Relaxed structures: Fm-3m HfC(100) on Fm-3m ZrC(100)

1 cell of HfC(100) on 1 of ZrC(100), with [01-1] along [011]; the film is strained by +1.6% and +1.6% in the plane and −0.4% along its normal. The learned potential PET-MAD placed the film on the substrate, for up to three pairs of terminations. DFT then relaxed up to 6 Å on each side of the interface, with the rest of the substrate held and the rest of the film rigid, and the same atoms of each slab alone.

The interface (10 C, 5 Hf and 5 Zr atoms), relaxed in r2SCAN+rVV10:
20
Lattice="3.3272 0 0 0 3.3272 0 0 0 34.56" pbc="T T F"
C 1.662 1.66 6.827
Zr 3.324 3.326 6.902
Zr 1.662 1.665 9.195
C 3.324 3.325 9.157
Zr 0 0 11.516
C 1.664 1.664 11.516
Zr 1.665 1.663 13.873
C 0.001 3.326 13.869
C 1.666 1.661 16.231
Zr 0.002 3.325 16.22
Hf 1.667 1.661 18.548
C 0.003 3.324 18.56
C 1.667 1.66 20.859
Hf 0.004 3.324 20.851
Hf 1.667 1.66 23.161
C 0.003 3.324 23.161
Hf 0.004 3.325 25.431
C 1.665 1.658 25.48
Hf 1.667 1.66 27.675
C 0.002 3.32 27.75

The strained slab of Fm-3m HfC(100) alone (5 C and 5 Hf atoms), relaxed in r2SCAN+rVV10:
10
Lattice="3.3272 0 0 0 3.3272 0 0 0 22.4" pbc="T T F"
C 0.004 3.321 6.61
Hf 1.669 1.659 6.676
C 1.669 1.659 8.887
Hf 0.005 3.322 8.906
Hf 1.669 1.659 11.2
C 0.005 3.323 11.2
C 1.667 1.657 13.52
Hf 0.006 3.324 13.471
Hf 1.669 1.659 15.714
C 0.004 3.319 15.789
